Relaxed structures: amorphous SiO2/HfO2 with an oxide layer of 50% Li and 50% Tc

Each slab has the added oxide between SiO2 below and HfO2 above. Learned potentials melted, quenched and relaxed it. DFT then relaxed only its middle, for up to 12 steps.

A slab (Hf24Li4O112Si24Tc4), relaxed in r2SCAN:
168
Lattice="10.5 0 0 0 10.5 0 0 0 30" pbc="T T F"
O 6.755 5.609 5.366
O 3.919 6.022 5.357
O 9.316 6.219 5.374
O 10.026 8.776 5.373
O 8.464 3.611 5.541
O 1.366 6.71 5.539
O 8.96 0.891 5.755
Si 8.218 5.173 5.94
Si 10.4 7.28 5.941
Si 5.292 5.45 6.04
O 2.693 2.35 6.053
O 5.055 3.831 6.107
O 0.951 0.298 6.221
Si 9.948 10.167 6.223
Si 2.692 6.386 6.391
Si 8.991 2.382 6.46
O 4.995 1.237 6.748
Si 4.161 2.634 6.725
O 0.071 2.704 6.732
Si 1.38 1.749 6.819
O 3.12 7.67 7.285
O 5.401 6.365 7.407
O 5.299 9.043 7.359
O 2.547 5.173 7.484
O 8.339 5.241 7.559
O 10.437 7.407 7.571
O 9.418 9.768 7.721
O 8.08 2.36 7.814
Si 5.199 0.071 7.874
Si 4.609 7.704 7.942
O 3.86 3.095 8.247
O 1.715 1.569 8.382
O 6.625 0.3 8.581
Si 9.597 8.398 8.571
Si 3.162 4.442 8.812
O 8.208 7.57 8.84
O 3.906 0.121 8.852
Si 7.527 1.53 9.02
Si 8.342 5.941 9
Si 2.61 0.799 9.525
O 4.684 7.707 9.53
O 9.698 5.313 9.634
O 1.79 4.316 9.73
O 6.641 2.583 9.836
O 4.291 5.093 9.838
O 7.032 5.467 9.808
O 8.799 1.124 9.925
O 10.079 8.848 10.006
O 1.722 10.176 10.317
Si 0.383 4.59 10.468
O 3.203 1.72 10.748
Si 5.67 5.458 10.678
O 10.367 3.123 11.023
Si 0.406 9.672 11.113
Si 9.419 1.817 11.239
Li 4.707 8.33 11.213
Si 6.544 2.716 11.427
O 5.833 4.124 11.669
O 0.536 5.705 11.666
O 10.232 0.509 11.829
O 5.953 6.643 11.872
Si 4.047 1.2 12.035
O 5.638 1.502 11.954
O 8.098 2.474 12.052
O 8.636 6.961 12.22
O 0.526 8.41 12.171
Si 10.266 6.955 12.344
O 3.896 10.108 12.406
Si 7.193 6.548 13.021
Li 8.543 3.892 13.418
O 3.536 1.737 13.473
O 7.305 5.14 13.737
O 0.015 6.606 13.958
O 6.968 7.641 14.253
O 1.657 3.958 14.418
O 3.076 6.25 14.398
O 9.631 9.274 14.432
Tc 3.533 10.497 14.398
O 4.334 9.044 14.626
O 1.857 10.296 14.74
O 7.83 0.841 14.856
O 9.4 3.062 14.868
Li 5.973 4.939 15.197
Tc 10.113 7.87 15.185
Tc 2.662 4.924 15.358
O 4.195 4.146 15.733
O 3.972 0.893 15.827
Tc 8.889 1.73 15.796
Si 7.085 7.577 15.901
O 0.997 8.134 16.03
O 10.258 0.763 16.217
O 8.785 7.27 16.186
O 6.491 6.22 16.556
O 6.859 8.943 16.678
O 1.819 5.572 16.752
Hf 1.91 0.69 16.899
O 1.955 2.682 17.021
Li 4.005 2.726 17.113
O 8.009 2.321 17.188
O 2.419 9.43 17.512
O 3.32 1.284 18.438
O 0.317 7.543 18.393
O 5.446 3.898 18.551
O 5.234 7.694 18.608
O 0.747 0.721 18.694
O 5.944 0.742 18.738
O 0.172 4.031 18.659
Hf 6.505 6.025 18.676
Hf 6.873 9.216 18.744
Hf 1.181 5.861 18.868
Hf 6.92 2.512 19.041
Hf 1.784 2.65 19.103
O 7.741 7.43 19.054
O 8.509 10.231 19.105
O 2.762 4.49 19.233
Hf 1.494 8.923 19.17
O 7.828 4.553 19.32
O 2.538 7.177 19.675
Hf 4.37 0.713 20.129
Hf 9.82 0.628 20.23
O 8.464 2.243 20.242
O 3.201 9.583 20.248
Hf 4.36 4.031 20.309
Hf 9.533 4.078 20.305
Hf 4.3 7.852 20.324
O 3.183 2.37 20.621
O 5.36 5.895 20.563
O 5.747 9.403 20.633
O 0.426 2.448 20.721
O 5.723 2.45 20.724
O 0.312 5.659 20.681
O 0.398 9.528 20.768
O 4.46 0.653 22.395
O 9.71 0.658 22.392
O 4.464 4.154 22.395
O 9.714 4.16 22.394
O 4.466 7.659 22.398
O 9.717 7.652 22.395
O 1.735 0.653 22.588
O 6.985 0.654 22.591
O 1.739 4.154 22.59
O 6.989 4.155 22.589
O 1.744 7.653 22.589
O 6.991 7.652 22.59
Hf 0.621 2.404 22.875
Hf 5.871 2.405 22.878
Hf 0.623 5.905 22.879
Hf 5.875 5.903 22.879
Hf 0.624 9.402 22.875
Hf 5.872 9.402 22.88
Hf 3.206 0.652 23.977
Hf 8.456 0.654 23.976
Hf 3.206 4.151 23.979
Hf 8.458 4.154 23.978
Hf 3.21 7.652 23.98
Hf 8.46 7.653 23.979
O 4.498 2.403 24.347
O 9.748 2.406 24.345
O 4.501 5.901 24.348
O 9.75 9.406 24.343
O 2.057 2.401 24.405
O 7.308 2.406 24.406
O 2.06 5.904 24.408
O 7.311 5.903 24.408
O 9.752 5.904 24.35
O 2.059 9.402 24.404
O 4.501 9.405 24.352
O 7.31 9.402 24.405

A slab (Hf24Li4O112Si24Tc4), relaxed in r2SCAN:
168
Lattice="10.5 0 0 0 10.5 0 0 0 30" pbc="T T F"
O 10.09 9.16 5.209
O 9.346 1.275 5.293
O 10.116 6.56 5.279
O 9.196 4.045 5.425
O 2.081 8.043 5.519
Si 0.441 7.893 5.791
O 7.469 5.895 5.959
Si 9.2 10.285 5.985
Si 9.087 5.543 6.07
O 4.703 9.292 6.109
O 7.614 9.796 6.082
Si 9.341 2.633 6.214
O 5.853 1.203 6.276
O 4.55 5.86 6.266
Si 3.198 8.731 6.591
Si 6.062 10.117 6.621
O 5.995 3.833 6.737
Si 6.083 5.442 6.733
O 0.166 2.857 7.116
Si 6.465 2.39 7.219
O 8.076 2.392 7.194
O 2.293 9.936 7.185
O 0.282 7.858 7.432
O 10.027 10.475 7.39
O 1.754 5.787 7.534
Si 3.392 6.002 7.467
O 9.614 5.577 7.647
O 3.493 7.612 7.744
Si 1.002 10.329 8.085
O 6.267 6.156 8.176
Si 0.398 6.431 8.243
O 6.15 9.936 8.237
O 3.85 4.76 8.437
O 1.461 1.271 8.666
O 6.029 2.026 8.736
Si 0.568 2.601 8.658
O 1.501 3.747 9.296
Si 6.257 0.559 9.411
O 0.788 9.454 9.412
O 9.717 2.402 9.519
Si 3.017 4.157 9.694
Si 6.382 6.061 9.762
O 0.373 6.594 9.88
O 7.762 0.507 10.046
O 6.44 4.486 10.227
O 7.771 6.668 10.34
O 5.049 0.325 10.438
O 3.741 2.961 10.512
O 5.237 6.988 10.483
Si 8.953 1.481 10.609
O 2.985 5.442 10.649
Si 0.876 9.951 10.943
O 2.397 10.462 11.2
O 10.148 0.526 11.258
O 8.126 2.59 11.494
Si 0.368 7.015 11.506
Si 3.966 0.012 11.604
Si 7.019 3.784 11.601
O 0.739 8.569 11.757
Si 7.894 6.55 11.966
Si 5.114 7.56 12.023
Si 4.146 2.877 12.101
O 9.426 6.904 12.246
O 4.489 9.062 12.153
Si 2.901 5.543 12.251
O 5.707 3.217 12.352
O 1.388 6.114 12.42
O 7.669 5.007 12.451
O 3.983 1.329 12.592
O 6.661 7.448 12.598
O 3.215 4.031 12.839
O 4.056 6.56 12.773
O 10.471 3.131 13.652
O 10.464 5.518 14.965
O 4.956 8.513 15.024
Tc 10.182 3.881 15.125
O 8.554 3.556 15.649
O 7.255 9.764 15.923
O 0.725 3.177 16.387
Tc 5.699 9.204 16.357
Li 8.039 1.003 16.514
O 4.759 0.069 16.896
O 6.674 2.274 16.931
O 8.135 5.838 17.139
Li 4.19 4.346 17.413
Hf 7.485 4.025 17.613
O 5.754 8.018 17.633
O 3.141 5.942 17.672
O 0.361 6.029 17.739
O 9.456 0.875 17.872
O 9.64 8.49 18.089
Hf 0.272 2.297 18.228
O 4.034 2.737 18.197
O 5.765 4.979 18.245
Hf 5.542 1.514 18.424
O 1.926 1.429 18.649
O 9.163 3.544 18.656
Tc 1.808 6.177 18.681
Hf 8.943 6.748 18.672
Li 2.22 10.023 18.733
O 1.729 7.937 18.902
O 6.828 10.334 18.907
O 1.554 4.285 19.194
Hf 8.879 9.916 19.238
O 6.731 2.916 19.387
O 4.089 9.524 19.522
O 7.722 5.282 19.796
O 7.85 8.093 19.798
Hf 5.9 8.65 19.8
O 0.52 9.979 19.869
Hf 2.952 2.613 20.006
Tc 5.829 4.975 20.12
O 4.228 4.334 20.18
O 4.649 1.534 20.401
O 0.212 2.58 20.415
O 10.143 6.439 20.423
Hf 8.431 2.957 20.497
O 5.484 6.65 20.469
O 2.083 6.259 20.584
O 8.82 1.01 20.748
Hf 0.835 8.146 20.887
Hf 0.75 4.65 21.169
O 2.279 1.111 21.313
Hf 3.951 10.386 21.341
Hf 0.315 0.67 21.467
O 6.424 4.087 21.563
O 5.713 9.3 21.642
Li 8.264 5.874 21.706
O 2.351 3.725 21.758
O 9.35 4.159 21.808
O 2.389 9.019 21.779
O 9.813 9.166 21.755
O 0.687 5.232 23.415
O 4.203 5.229 23.416
O 7.692 5.234 23.418
O 0.692 10.484 23.417
O 4.204 10.479 23.422
O 7.704 10.483 23.419
O 0.693 2.708 23.608
O 4.196 2.703 23.606
O 7.693 2.707 23.61
O 0.698 7.958 23.604
O 4.201 7.955 23.609
O 7.699 7.957 23.615
Hf 2.444 3.822 23.896
Hf 5.945 3.825 23.9
Hf 9.442 3.826 23.898
Hf 2.449 9.074 23.901
Hf 5.952 9.074 23.904
Hf 9.449 9.078 23.901
Hf 0.694 1.241 25
Hf 4.197 1.241 25.001
Hf 7.696 1.241 25.001
Hf 0.695 6.492 24.995
Hf 4.198 6.488 24.998
Hf 7.698 6.488 25.002
O 2.445 2.39 25.426
O 5.942 2.392 25.43
O 9.444 2.392 25.428
O 2.445 5.199 25.36
O 5.947 5.199 25.374
O 9.443 5.2 25.37
O 2.446 7.639 25.426
O 5.946 7.64 25.431
O 9.451 7.641 25.428
O 2.446 10.449 25.368
O 5.952 10.45 25.372
O 9.449 10.45 25.375

A slab (Hf24Li4O112Si24Tc4), relaxed in r2SCAN:
168
Lattice="10.5 0 0 0 10.5 0 0 0 30" pbc="T T F"
O 8.869 8.301 5.296
O 10.175 5.834 5.417
O 6.502 7.397 5.543
O 6.655 10.052 5.546
O 0.759 0.532 5.553
O 0.396 3.266 5.599
O 6.299 2.237 5.682
O 8.28 4 5.697
O 0.887 8.255 5.858
Si 7.415 8.677 5.94
Si 10.03 7.358 5.984
Si 9.808 4.388 6.092
O 5.803 4.938 6.095
Si 6.811 3.659 6.289
Si 0.844 1.93 6.404
Si 6.358 0.833 6.527
Si 0.954 9.727 6.539
Si 6.037 6.415 6.738
O 2.39 1.992 6.967
O 4.859 0.7 7.243
O 2.43 9.941 7.207
O 7.738 0.859 7.426
O 4.779 7.23 7.38
O 9.678 7.114 7.547
O 10.222 1.77 7.604
O 7.6 8.695 7.583
O 10.159 9.803 7.561
Si 3.263 0.778 7.678
O 9.866 4.404 7.706
O 6.827 3.411 7.886
O 7.197 6.24 7.897
Si 9.21 0.554 8.073
Si 8.287 7.394 8.315
O 2.878 5.903 8.448
O 4.265 3.652 8.704
Si 3.914 7.117 8.723
O 1.573 3.83 9.007
Li 0.558 6.684 9.043
Si 5.821 3.37 9.122
Si 10.457 4.04 9.186
O 3.149 0.905 9.282
Si 3.002 4.486 9.267
O 2.986 8.325 9.269
O 8.941 0.289 9.639
O 5.952 1.927 9.802
O 8.677 7.583 9.844
O 10.006 2.705 9.954
O 4.887 6.745 9.956
O 6.317 4.496 10.132
O 10.126 5.263 10.202
O 0.736 8.023 10.479
O 3.301 4.838 10.827
Si 2.327 8.373 10.779
Si 2.931 0.837 10.898
Si 9.692 7.913 11.101
Si 8.662 0.243 11.26
O 1.734 1.86 11.302
Si 4.203 6.124 11.319
O 2.426 9.86 11.33
Si 5.882 1.59 11.397
Si 0.194 2.376 11.409
O 7.1 0.533 11.605
O 4.355 1.089 11.629
Si 6.499 4.473 11.741
O 3.104 7.285 11.725
O 9.113 9.259 11.729
O 9.682 1.267 11.996
O 8.053 4.749 11.977
Si 9.642 5.104 12.043
O 6.119 2.968 12.235
O 0.14 3.785 12.196
O 5.435 5.627 12.244
O 9.781 6.733 12.166
O 9.603 5.12 13.901
O 8.208 0.108 14.29
O 0.181 9.424 14.416
O 4.178 4.809 14.537
O 4.301 10.4 14.454
Tc 9.241 9.682 15.261
Tc 9.554 4.194 15.389
O 0.384 3.15 15.526
O 8.152 3.242 15.486
O 8.504 8.168 15.624
O 4.319 8.124 15.887
Tc 4.296 9.803 16.026
O 4.29 2.638 16.1
Tc 4.244 4.327 16.147
O 9.553 5.263 16.719
O 9.551 0.054 16.75
O 2.724 4.914 16.818
O 5.759 4.984 16.777
O 2.81 10.361 16.785
O 5.791 10.356 16.789
Li 1.077 2.433 17.272
Li 7.481 2.435 17.257
Li 7.685 7.689 17.269
O 0.82 1.165 18.635
O 7.724 1.156 18.643
O 0.733 3.82 18.564
O 4.28 3.849 18.643
O 7.789 3.84 18.566
O 7.782 9.099 18.577
O 7.762 6.386 18.651
O 4.285 9.104 18.656
O 0.764 9.155 18.678
O 4.283 1.09 18.801
O 0.759 6.322 18.767
O 4.27 6.325 18.779
Hf 2.51 5.091 19.009
Hf 6.004 5.064 18.999
Hf 9.535 5.069 19.027
Hf 2.534 10.291 18.997
Hf 6.004 10.314 19.005
Hf 9.542 10.291 18.956
Hf 0.771 2.467 20.204
Hf 4.268 2.481 20.206
Hf 7.771 2.472 20.207
Hf 0.775 7.742 20.205
Hf 4.274 7.725 20.207
Hf 7.769 7.73 20.22
O 2.494 3.615 20.416
O 6.044 3.61 20.427
O 9.52 3.617 20.447
O 2.529 8.853 20.45
O 6.045 8.86 20.445
O 9.5 8.858 20.43
O 9.526 1.068 20.595
O 2.479 1.078 20.65
O 6.068 1.081 20.66
O 2.513 6.338 20.669
O 6.061 6.323 20.651
O 9.481 6.32 20.653
O 0.765 2.225 22.329
O 4.269 2.22 22.329
O 7.773 2.224 22.333
O 0.769 7.476 22.341
O 4.271 7.471 22.338
O 7.777 7.473 22.337
O 0.772 4.948 22.537
O 4.269 4.944 22.527
O 7.774 4.947 22.532
O 0.773 10.195 22.529
O 4.274 10.193 22.523
O 7.777 10.196 22.527
Hf 2.523 0.81 22.809
Hf 6.025 0.811 22.812
Hf 9.524 0.815 22.815
Hf 2.522 6.062 22.825
Hf 6.021 6.061 22.818
Hf 9.523 6.065 22.826
Hf 0.771 3.473 23.919
Hf 4.269 3.473 23.914
Hf 7.771 3.475 23.919
Hf 0.774 8.729 23.924
Hf 4.275 8.727 23.919
Hf 7.776 8.727 23.92
O 2.519 2.18 24.28
O 6.021 2.18 24.285
O 9.521 2.182 24.29
O 6.018 4.622 24.342
O 2.523 7.434 24.295
O 6.026 7.431 24.29
O 9.523 7.435 24.299
O 2.526 9.876 24.343
O 6.025 9.874 24.341
O 9.525 9.878 24.347
O 2.523 4.621 24.352
O 9.521 4.624 24.351

A slab (Hf24Li4O112Si24Tc4), relaxed in r2SCAN:
168
Lattice="10.5 0 0 0 10.5 0 0 0 30" pbc="T T F"
O 4.819 0.511 5.321
O 2.461 5.691 5.484
O 5.513 8.206 5.473
O 2.208 0.648 5.649
O 7.657 6.452 5.626
O 1.726 8.403 5.588
O 7.354 10.024 5.588
O 10.147 10.12 5.561
O 3.628 3.132 5.675
O 5.112 5.533 5.661
O 10.402 6.494 5.855
Si 5.764 9.775 5.916
Si 3.611 1.467 5.997
Si 3.704 4.766 6.087
Si 6.106 6.777 6.064
Si 1.471 6.856 6.122
Si 1.202 9.896 6.067
Si 8.765 9.824 6.405
Si 8.962 6.721 6.596
O 8.879 8.307 7.001
O 5.441 9.821 7.523
O 8.666 0.412 7.595
O 3.866 1.414 7.598
O 8.414 3.063 7.743
O 3.632 4.993 7.708
O 1.766 6.825 7.731
O 6.324 6.992 7.67
O 1.096 9.805 7.672
O 8.94 5.704 7.876
Si 5.03 0.634 8.415
Si 7.987 1.631 8.392
O 6.371 1.542 8.465
Si 3.048 6.274 8.553
Si 8.961 4.293 8.673
O 4.09 7.516 8.751
O 0.04 3.918 9.033
Si 5.623 7.173 9.1
O 0.985 1.305 9.303
Si 1.13 10.167 9.264
O 6.571 8.343 9.649
O 8.889 1.808 9.808
O 4.635 0.42 9.948
Si 10.484 2.443 9.861
O 2.644 5.757 10.003
O 10.371 9.483 10.008
O 8.29 4.678 10.123
O 2.459 9.637 10.102
O 5.353 6.024 10.252
Si 3.804 9.978 10.995
Si 3.914 5.731 11.097
Si 6.564 8.782 11.207
O 0.325 2.651 11.41
O 7.578 10.041 11.36
O 3.95 4.156 11.526
O 4.979 8.938 11.508
Li 7.624 1.438 11.554
Hf 9.366 8.93 11.585
Li 1.574 6.763 11.738
Hf 8.497 5.695 11.815
O 10.037 7.041 11.754
O 7.57 7.66 11.886
O 3.397 6.688 12.223
O 3.335 0.116 12.389
Si 0.321 3.259 12.914
O 9.654 4.408 12.95
O 6.875 5.227 12.893
Si 3.502 3.761 13.029
O 10.087 10.01 13.032
O 1.847 3.798 13.219
O 7.381 2.07 13.252
O 4.095 2.323 13.343
Si 3.988 0.775 13.748
O 10.342 2.042 13.917
Li 7.909 3.716 13.913
O 5.532 0.273 14.035
O 4.379 4.712 14.021
Si 5.868 5.359 14.169
Si 9.849 0.521 14.272
Si 6.89 1.147 14.453
O 5.72 6.942 14.625
O 3.497 8.675 14.585
O 8.305 0.256 14.827
O 2.941 0.68 14.969
O 6.699 4.593 15.306
O 0.238 0.048 15.575
Tc 4.419 7.807 15.638
O 6.531 1.897 15.833
O 3.515 6.215 15.936
O 1.82 3.067 16.153
O 5.513 8.975 16.445
Hf 1.936 1.235 16.585
O 9.114 7.317 16.561
O 0.575 5.452 16.802
Hf 2.76 4.689 16.937
Hf 6.311 3.501 16.968
Hf 9.744 9.313 17.044
O 8.624 4.433 17.087
O 4.375 3.719 17.304
O 3.875 0.596 17.368
Tc 9.52 5.83 17.466
O 3.634 8.183 17.478
O 0.276 0.498 17.925
O 0.627 8.349 17.974
O 6.286 5.423 18.108
Tc 4.515 9.722 18.239
O 7.402 6.368 18.317
O 8.446 9.496 18.41
O 6.999 2.577 18.567
O 2.517 5.766 18.636
O 2.031 1.989 18.721
Hf 2.17 7.799 18.98
O 9.827 5.941 19.149
O 5.941 9.42 19.155
O 3.138 9.534 19.427
Tc 0.384 1.103 19.679
O 9.921 2.437 19.882
O 4.713 1.313 19.961
Hf 6.456 5.952 20.102
O 4.702 6.776 20.172
Hf 6.334 2.409 20.334
Hf 7.92 9.454 20.319
O 9.904 10.256 20.312
Hf 3.147 2.339 20.429
O 4.546 3.908 20.368
Hf 3.238 5.506 20.578
O 1.905 7.221 20.839
O 1.701 0.849 20.929
O 7.373 7.601 20.896
O 7.191 0.648 20.958
O 1.93 3.996 20.974
O 7.098 4.224 20.966
Li 9.918 5.658 21.218
O 3.247 2.316 22.609
O 8.5 2.317 22.627
O 3.243 5.815 22.608
O 8.495 5.82 22.626
O 3.248 9.329 22.61
O 8.504 9.326 22.627
O 0.717 2.317 22.813
O 5.974 2.319 22.819
O 0.715 5.816 22.809
O 5.969 5.821 22.812
O 0.72 9.318 22.814
O 5.975 9.322 22.818
Hf 1.835 0.569 23.095
Hf 7.089 0.57 23.112
Hf 1.831 4.067 23.092
Hf 7.085 4.069 23.109
Hf 1.83 7.567 23.091
Hf 7.084 7.57 23.11
Hf 4.494 2.318 24.199
Hf 9.752 2.314 24.209
Hf 4.493 5.818 24.197
Hf 9.749 5.815 24.208
Hf 4.497 9.322 24.197
Hf 9.754 9.317 24.21
O 0.401 0.566 24.63
O 3.204 0.573 24.57
O 5.644 0.569 24.631
O 8.458 0.569 24.588
O 0.397 4.066 24.627
O 3.2 4.07 24.566
O 5.64 4.071 24.627
O 8.454 4.068 24.583
O 0.397 7.563 24.625
O 3.201 7.571 24.56
O 5.639 7.569 24.628
O 8.454 7.569 24.583

A slab (Hf24Li4O112Si24Tc4), relaxed in r2SCAN:
168
Lattice="10.5 0 0 0 10.5 0 0 0 30" pbc="T T F"
O 3.032 5.545 5.236
O 3.666 2.724 5.312
O 1.016 7.548 5.27
O 8.821 7.913 5.537
O 10.329 9.98 5.461
O 4.324 0.111 5.697
O 6.169 8.656 5.66
O 1.853 0.997 5.843
O 6.963 6.157 5.9
Si 2.386 6.914 5.917
O 3.54 8.05 5.898
Si 10.304 8.427 5.939
O 9.912 2.078 5.957
Si 3.625 4.202 6.002
Si 3.38 1.358 6.164
Si 7.364 7.682 6.204
Si 4.714 9.126 6.242
Si 0.332 0.782 6.279
O 7.902 3.769 6.389
O 5.187 4.408 6.369
O 10.488 4.592 6.681
Si 6.7 4.818 6.746
Si 9.413 3.357 6.824
O 2.556 3.998 7.225
O 1.871 6.428 7.401
Si 1.29 4.928 7.637
O 10.494 8.426 7.569
O 3.558 1.579 7.771
O 7.48 7.823 7.803
O 4.841 9.188 7.843
O 0.295 0.471 7.882
O 9.469 2.91 8.385
O 6.757 5.049 8.358
Si 10.331 9.633 8.658
O 4.723 3.605 8.985
Si 4.314 2.03 9.121
O 8.784 9.716 9.1
O 0.832 4.627 9.155
Si 7.812 8.415 9.25
O 5.433 0.832 9.318
Si 5.124 9.723 9.367
Si 5.812 4.676 9.63
Si 10.274 3.469 9.659
Li 2.362 8.327 9.889
O 6.45 8.965 9.918
O 0.691 9.307 9.983
O 8.598 7.28 10.111
O 5.377 6.152 10.267
O 3.884 9.297 10.349
O 3.365 1.878 10.407
O 0.59 2.318 10.441
O 9.153 4.072 10.62
O 6.432 3.884 10.864
Si 8.735 7.156 11.748
Si 0.501 9.372 11.652
Si 5.663 6.689 11.827
Si 3.655 1.746 11.999
Si 0.687 1.986 12.037
O 1.997 8.78 11.953
O 0.269 0.394 12.137
O 9.798 8.377 12.109
Si 3.631 9.152 12.133
Si 9.08 4.16 12.236
O 7.165 7.268 12.171
O 4.612 7.849 12.23
O 4.022 0.217 12.415
O 4.884 2.68 12.424
O 9.328 5.788 12.406
Si 6.065 3.849 12.516
O 2.193 2.135 12.628
O 5.447 5.364 12.72
O 10.207 3.074 12.761
O 7.688 3.716 12.908
O 3.366 9.052 13.915
O 5.819 3.637 14.38
O 0.755 4.863 14.68
O 7.751 9.565 14.713
O 0.806 9.521 14.802
Tc 2.263 8.846 15.287
O 2.032 7.235 15.645
O 7.806 2.223 15.764
O 0.703 2.385 15.802
Tc 6.283 2.924 15.88
Tc 0.747 4.062 16.147
O 7.786 7.242 16.071
O 5.133 1.734 16.272
Tc 7.777 8.94 16.263
O 2.827 9.632 16.758
Li 4.572 0.091 17.018
O 6.312 4.232 17.039
O 2.234 4.426 16.956
O 9.765 4.533 16.994
O 6.282 9.522 17.013
O 9.259 9.505 16.977
Li 8.009 5.627 17.059
Li 0.691 1.434 17.47
O 0.8 2.9 18.727
O 0.845 0.226 18.836
O 7.843 8.211 18.827
O 4.375 0.227 18.871
O 4.357 2.984 18.869
O 7.863 2.994 18.923
O 7.88 5.477 18.896
O 0.867 8.242 18.863
O 4.363 8.253 18.896
O 7.86 0.194 19.026
O 4.345 5.45 18.955
O 0.85 5.407 19.056
Hf 2.629 4.202 19.218
Hf 2.612 9.362 19.204
Hf 9.602 9.398 19.232
Hf 6.077 4.144 19.27
Hf 9.604 4.16 19.275
Hf 6.121 9.401 19.289
Hf 0.853 1.558 20.411
Hf 4.34 1.581 20.396
Hf 7.86 1.592 20.438
Hf 0.857 6.841 20.432
Hf 4.357 6.828 20.418
Hf 7.856 6.82 20.419
O 2.564 2.711 20.619
O 6.084 2.692 20.69
O 9.647 2.701 20.69
O 6.124 7.947 20.696
O 2.605 7.958 20.668
O 9.59 7.951 20.655
O 2.591 0.158 20.821
O 6.064 0.181 20.885
O 9.664 0.162 20.868
O 2.631 5.431 20.884
O 6.128 5.423 20.869
O 9.553 5.425 20.892
O 0.848 1.324 22.556
O 4.355 1.326 22.551
O 7.858 1.32 22.56
O 0.844 6.572 22.556
O 4.353 6.571 22.552
O 7.85 6.571 22.556
O 0.848 4.047 22.745
O 4.351 4.05 22.745
O 7.849 4.043 22.745
O 0.852 9.299 22.748
O 4.356 9.301 22.736
O 7.858 9.296 22.748
Hf 2.599 5.167 23.038
Hf 6.102 5.168 23.04
Hf 9.598 5.166 23.038
Hf 2.605 10.419 23.034
Hf 6.109 10.419 23.034
Hf 9.605 10.419 23.045
Hf 0.851 2.583 24.137
Hf 4.353 2.584 24.135
Hf 7.851 2.582 24.141
Hf 0.849 7.833 24.137
Hf 4.352 7.836 24.13
Hf 7.851 7.831 24.138
O 2.607 1.295 24.502
O 6.103 1.295 24.504
O 9.606 1.294 24.517
O 2.6 6.547 24.502
O 6.103 6.545 24.508
O 9.6 6.542 24.508
O 2.6 3.735 24.565
O 6.1 3.736 24.569
O 9.599 3.734 24.566
O 2.606 8.986 24.559
O 6.1 8.987 24.56
O 9.602 8.984 24.573
